Relaxed structures from a DFT study of SiH3 adsorbed on Mo(110) precovered with 10.7 Si per nm²

They can include metastable forms and reference structures, such as a clean host or a free molecule. Learned potentials proposed many of the starting structures, and made any amorphous part.

A slab (H3Mo64Si13), relaxed in rev-vdW-DF2 with the first 32 atoms held:
80
Lattice="10.9074 0 0 -3.6358 10.2836 0 0 0 25" pbc="T T F"
Mo 0 0 6
Mo 2.727 0 6
Mo 5.454 0 6
Mo 8.181 0 6
Mo -0.909 2.571 6
Mo 1.818 2.571 6
Mo 4.545 2.571 6
Mo 7.272 2.571 6
Mo -1.818 5.142 6
Mo 0.909 5.142 6
Mo 3.636 5.142 6
Mo 6.363 5.142 6
Mo -2.727 7.713 6
Mo 0 7.713 6
Mo 2.727 7.713 6
Mo 5.454 7.713 6
Mo 0.909 1.285 8.226
Mo 3.636 1.285 8.226
Mo 6.363 1.285 8.226
Mo 9.089 1.285 8.226
Mo 0 3.856 8.226
Mo 2.727 3.856 8.226
Mo 5.454 3.856 8.226
Mo 8.181 3.856 8.226
Mo -0.909 6.427 8.226
Mo 1.818 6.427 8.226
Mo 4.545 6.427 8.226
Mo 7.272 6.427 8.226
Mo -1.818 8.998 8.226
Mo 0.909 8.998 8.226
Mo 3.636 8.998 8.226
Mo 6.363 8.998 8.226
Mo 8.187 0.008 10.434
Mo 1.814 2.565 10.433
Mo 4.541 2.564 10.428
Mo 9.992 2.567 10.431
Mo 0.913 5.144 10.424
Mo 6.361 5.152 10.441
Mo 8.175 7.705 10.432
Mo -0.9 10.282 10.431
Mo 7.268 2.572 10.459
Mo -1.816 5.144 10.487
Mo 3.642 5.142 10.488
Mo 0.004 7.712 10.46
Mo 2.725 7.703 10.457
Mo 5.448 7.718 10.462
Mo -3.633 10.279 10.486
Mo 1.829 10.277 10.494
Mo 3.593 1.315 12.608
Mo 9.055 1.323 12.616
Mo 0.046 3.833 12.563
Mo 5.509 3.817 12.587
Mo 7.238 6.467 12.619
Mo -1.755 8.958 12.565
Mo 3.696 8.972 12.605
Mo 0.9 1.279 12.729
Mo 6.367 1.294 12.734
Mo 2.702 3.832 12.681
Mo 8.184 3.865 12.746
Mo -0.91 6.419 12.737
Mo 1.771 6.443 12.654
Mo 6.37 9.009 12.741
Mo 4.539 6.415 12.786
Mo 0.914 9.004 12.763
Si 2.474 0.004 14.611
Si 8.035 0.019 14.601
Si -0.96 2.776 14.614
Si 4.406 2.79 14.612
Si 0.772 5.072 14.64
Si 6.218 5.122 14.602
Si 2.684 7.839 14.572
Si -2.797 7.931 14.613
Si 4.872 0.404 14.819
Si 10.432 0.381 14.843
Si 3.241 5.21 14.787
Si 8.597 5.526 14.849
Si 2.808 7.903 16.926
H 4.173 7.454 17.332
H 2.575 9.297 17.409
H 1.77 6.995 17.5

A slab (H3Mo64Si13), relaxed in rev-vdW-DF2 with the first 32 atoms held:
80
Lattice="10.9074 0 0 -3.6358 10.2836 0 0 0 25" pbc="T T F"
Mo 0 0 6
Mo 2.727 0 6
Mo 5.454 0 6
Mo 8.181 0 6
Mo -0.909 2.571 6
Mo 1.818 2.571 6
Mo 4.545 2.571 6
Mo 7.272 2.571 6
Mo -1.818 5.142 6
Mo 0.909 5.142 6
Mo 3.636 5.142 6
Mo 6.363 5.142 6
Mo -2.727 7.713 6
Mo 0 7.713 6
Mo 2.727 7.713 6
Mo 5.454 7.713 6
Mo 0.909 1.285 8.226
Mo 3.636 1.285 8.226
Mo 6.363 1.285 8.226
Mo 9.089 1.285 8.226
Mo 0 3.856 8.226
Mo 2.727 3.856 8.226
Mo 5.454 3.856 8.226
Mo 8.181 3.856 8.226
Mo -0.909 6.427 8.226
Mo 1.818 6.427 8.226
Mo 4.545 6.427 8.226
Mo 7.272 6.427 8.226
Mo -1.818 8.998 8.226
Mo 0.909 8.998 8.226
Mo 3.636 8.998 8.226
Mo 6.363 8.998 8.226
Mo 2.732 0.007 10.432
Mo 8.182 0.008 10.43
Mo 4.535 2.569 10.442
Mo 9.993 2.562 10.434
Mo 6.368 5.148 10.428
Mo -2.722 7.704 10.431
Mo 2.726 7.708 10.424
Mo 5.458 7.719 10.433
Mo 1.811 2.575 10.462
Mo 7.27 2.575 10.46
Mo -1.808 5.134 10.495
Mo 0.918 5.147 10.457
Mo 3.638 5.135 10.488
Mo 0.002 7.709 10.459
Mo -3.631 10.282 10.485
Mo 1.817 10.281 10.487
Mo 3.587 1.303 12.619
Mo 9.043 1.306 12.617
Mo 0.046 3.808 12.607
Mo 5.509 3.817 12.588
Mo 7.229 6.457 12.609
Mo -1.759 8.952 12.563
Mo 3.674 8.963 12.563
Mo 0.902 1.274 12.74
Mo 6.356 1.279 12.747
Mo 8.173 3.849 12.734
Mo 1.788 6.467 12.653
Mo 4.56 6.459 12.681
Mo 0.918 9.002 12.737
Mo 6.366 9.009 12.728
Mo 2.737 3.865 12.786
Mo -0.913 6.421 12.765
Si 4.515 2.711 14.603
Si 9.93 2.703 14.603
Si 0.773 5.145 14.571
Si 6.107 5.2 14.612
Si 2.747 7.867 14.639
Si 8.095 7.95 14.61
Si -1.135 10.274 14.612
Si 4.335 10.264 14.614
Si 10.391 0.323 14.842
Si 3.438 5.492 14.788
Si 8.512 5.555 14.82
Si 4.931 0.334 14.85
Si 0.745 5.031 16.926
H 1.623 3.9 17.35
H -0.648 4.79 17.408
H 1.251 6.32 17.486

A slab (H3Mo64Si13), relaxed in rev-vdW-DF2 with the first 32 atoms held:
80
Lattice="10.9074 0 0 -3.6358 10.2836 0 0 0 25" pbc="T T F"
Mo 0 0 6
Mo 2.727 0 6
Mo 5.454 0 6
Mo 8.181 0 6
Mo -0.909 2.571 6
Mo 1.818 2.571 6
Mo 4.545 2.571 6
Mo 7.272 2.571 6
Mo -1.818 5.142 6
Mo 0.909 5.142 6
Mo 3.636 5.142 6
Mo 6.363 5.142 6
Mo -2.727 7.713 6
Mo 0 7.713 6
Mo 2.727 7.713 6
Mo 5.454 7.713 6
Mo 0.909 1.285 8.226
Mo 3.636 1.285 8.226
Mo 6.363 1.285 8.226
Mo 9.089 1.285 8.226
Mo 0 3.856 8.226
Mo 2.727 3.856 8.226
Mo 5.454 3.856 8.226
Mo 8.181 3.856 8.226
Mo -0.909 6.427 8.226
Mo 1.818 6.427 8.226
Mo 4.545 6.427 8.226
Mo 7.272 6.427 8.226
Mo -1.818 8.998 8.226
Mo 0.909 8.998 8.226
Mo 3.636 8.998 8.226
Mo 6.363 8.998 8.226
Mo 2.733 0.006 10.433
Mo 8.183 0.007 10.431
Mo 4.541 2.563 10.434
Mo 7.27 2.567 10.445
Mo 9.99 2.567 10.438
Mo 6.376 5.15 10.447
Mo 0.91 5.151 10.438
Mo 0.004 7.716 10.443
Mo 2.722 7.708 10.431
Mo 8.177 7.698 10.445
Mo 1.81 2.577 10.455
Mo -1.812 5.137 10.493
Mo 3.641 5.138 10.484
Mo 5.457 7.71 10.453
Mo -3.63 10.281 10.482
Mo 1.822 10.28 10.485
Mo 3.592 1.317 12.612
Mo 9.046 1.305 12.607
Mo 0.061 3.813 12.576
Mo 5.506 3.812 12.554
Mo 1.784 6.461 12.607
Mo -1.758 8.966 12.55
Mo 3.689 8.958 12.562
Mo 0.901 1.279 12.749
Mo 6.357 1.281 12.747
Mo 4.545 6.419 12.74
Mo 7.221 6.468 12.666
Mo 0.911 9.005 12.746
Mo 6.368 9.004 12.737
Mo 2.73 3.866 12.75
Mo 8.189 3.864 12.775
Mo -0.913 6.419 12.769
Si 9.908 2.741 14.596
Si 4.479 2.779 14.602
Si 6.047 5.116 14.632
Si 0.712 5.173 14.598
Si 2.661 7.911 14.601
Si -2.825 8.038 14.628
Si -1.13 10.274 14.601
Si 4.336 10.277 14.598
Si 4.911 0.381 14.848
Si 10.367 0.356 14.845
Si 3.118 5.53 14.842
Si 8.538 5.531 14.803
Si 8.793 5.611 17.145
H -0.918 6.447 17.456
H 8.993 4.223 17.66
H 7.572 6.206 17.761
